Relaxed structures from a DFT study of these cases:
- the step along [-12-10] (that of faces tilted towards (0001)) on the (10-11) surface of Ru (P63/mmc); unreconstructed, terrace ending in a close pair of planes, one layer high, from the vicinal (20-23) surface with terraces 10.8 Å wide
- the (20-23) surface of Ru (P63/mmc); unreconstructed, terrace ending in a close pair of planes, vicinal to (10-11)

They can include metastable forms, forms that only their symmetry keeps from distorting, and reference structures, such as a clean host or a free molecule. Many lattices were held, and may come from another functional.

A slab (40 Ru atoms), relaxed in PBEsol:
40
Lattice="2.6867 0 0 1.3434 10.976 0 0 0 29.8" pbc="T T F"
Ru 2.015 3.235 6.147
Ru 0.672 5.303 6.806
Ru 3.358 7.963 7.002
Ru 2.015 10.087 7.677
Ru 0.672 1.755 7.768
Ru 2.015 3.86 8.53
Ru 2.015 6.499 8.688
Ru 3.358 8.631 9.404
Ru 2.015 0.268 9.594
Ru 0.672 2.37 10.329
Ru 0.672 5.011 10.502
Ru 2.015 7.146 11.246
Ru 2.015 9.765 11.381
Ru 2.015 0.917 12.134
Ru 2.015 3.525 12.271
Ru 3.358 5.663 13.035
Ru 3.358 8.278 13.182
Ru 2.015 10.401 13.925
Ru 0.672 2.047 14.078
Ru 2.015 4.177 14.815
Ru 2.015 6.799 14.985
Ru 3.358 8.929 15.722
Ru 2.015 0.575 15.875
Ru 0.672 2.698 16.618
Ru 0.672 5.313 16.765
Ru 2.015 7.451 17.529
Ru 2.015 10.059 17.666
Ru 2.015 1.211 18.419
Ru 2.015 3.83 18.554
Ru 3.358 5.965 19.298
Ru 3.358 8.606 19.471
Ru 2.015 10.708 20.206
Ru 0.672 2.344 20.396
Ru 2.015 4.477 21.112
Ru 2.015 7.116 21.27
Ru 3.358 9.221 22.032
Ru 2.015 0.889 22.123
Ru 0.672 3.013 22.798
Ru 3.358 5.673 22.994
Ru 2.015 7.741 23.653

A slab (28 Ru atoms), relaxed in PBEsol:
28
Lattice="2.6867 0 0 1.3434 10.976 0 0 0 24.4" pbc="T T F"
Ru 2.015 6.506 6.142
Ru 3.358 8.574 6.801
Ru 2.015 0.256 7
Ru 0.672 2.383 7.681
Ru 0.672 5.022 7.762
Ru 2.015 7.125 8.524
Ru 2.015 9.767 8.685
Ru 2.015 0.926 9.4
Ru 2.015 3.539 9.598
Ru 3.358 5.641 10.318
Ru 3.358 8.281 10.495
Ru 2.015 10.411 11.239
Ru 0.672 2.052 11.377
Ru 2.015 4.191 12.141
Ru 2.015 6.785 12.259
Ru 3.358 8.924 13.023
Ru 2.015 0.564 13.161
Ru 0.672 2.695 13.905
Ru 0.672 5.335 14.082
Ru 2.015 7.437 14.802
Ru 2.015 10.05 15
Ru 2.015 1.209 15.715
Ru 2.015 3.851 15.876
Ru 3.358 5.954 16.638
Ru 3.358 8.593 16.719
Ru 2.015 10.72 17.4
Ru 0.672 2.402 17.599
Ru 2.015 4.47 18.258

A slab (40 Ru atoms), relaxed in PBEsol:
40
Lattice="2.6867 0 0 1.3434 10.976 0 0 0 29.2" pbc="T T F"
Ru 1.343 2.963 6.131
Ru 1.343 5.596 6.269
Ru 2.687 7.689 6.927
Ru 2.687 10.338 7.135
Ru 2.687 1.506 7.756
Ru 2.687 4.118 7.928
Ru 1.343 6.272 8.679
Ru 1.343 8.898 8.831
Ru 1.343 0.003 9.588
Ru 1.343 2.63 9.748
Ru 2.687 4.745 10.484
Ru 2.687 7.382 10.65
Ru 1.343 9.522 11.39
Ru 2.687 1.154 11.526
Ru 1.343 3.286 12.29
Ru 1.343 5.904 12.426
Ru 2.687 8.03 13.181
Ru 2.687 10.645 13.33
Ru 2.687 1.801 14.074
Ru 2.687 4.425 14.234
Ru 1.343 6.551 14.966
Ru 1.343 9.175 15.126
Ru 1.343 0.331 15.87
Ru 1.343 2.946 16.019
Ru 2.687 5.072 16.774
Ru 2.687 7.69 16.91
Ru 1.343 9.822 17.674
Ru 2.687 1.454 17.81
Ru 1.343 3.594 18.55
Ru 1.343 6.231 18.716
Ru 2.687 8.346 19.452
Ru 2.687 10.973 19.612
Ru 2.687 2.078 20.369
Ru 2.687 4.704 20.521
Ru 1.343 6.858 21.272
Ru 1.343 9.47 21.444
Ru 1.343 0.638 22.065
Ru 1.343 3.287 22.273
Ru 2.687 5.38 22.931
Ru 2.687 8.013 23.069

A slab (28 Ru atoms), relaxed in PBEsol:
28
Lattice="2.6867 0 0 1.3434 10.976 0 0 0 23.8" pbc="T T F"
Ru 1.343 6.242 6.116
Ru 1.343 8.869 6.256
Ru 2.687 10.961 6.921
Ru 1.343 2.632 7.128
Ru 2.687 4.779 7.744
Ru 2.687 7.387 7.922
Ru 1.343 9.537 8.667
Ru 2.687 1.194 8.829
Ru 1.343 3.271 9.577
Ru 1.343 5.897 9.738
Ru 2.687 8.018 10.478
Ru 2.687 10.65 10.638
Ru 2.687 1.81 11.388
Ru 2.687 4.421 11.513
Ru 1.343 6.555 12.287
Ru 1.343 9.166 12.412
Ru 1.343 0.326 13.162
Ru 1.343 2.958 13.322
Ru 2.687 5.079 14.062
Ru 2.687 7.705 14.223
Ru 1.343 9.782 14.971
Ru 2.687 1.439 15.133
Ru 1.343 3.589 15.878
Ru 1.343 6.197 16.056
Ru 2.687 8.344 16.672
Ru 1.343 0.015 16.879
Ru 2.687 2.107 17.544
Ru 2.687 4.734 17.684
